Relaxed crystal structures

K2Sb3S6 (C2/m), relaxed in r2SCAN+rVV10:
{"group": "C2/m", "cell": {"a": 6.712, "b": 11.622, "c": 7.94, "beta": 106.18}, "sites": [["K", "4g", 0, 0.1681, 0], ["Sb", "2c", 0, 0, 0.5], ["Sb", "4h", 0, 0.3333, 0.5], ["S", "4i", 0.2596, 0, 0.2921], ["S", "8j", 0.2305, 0.1688, 0.7015]]}
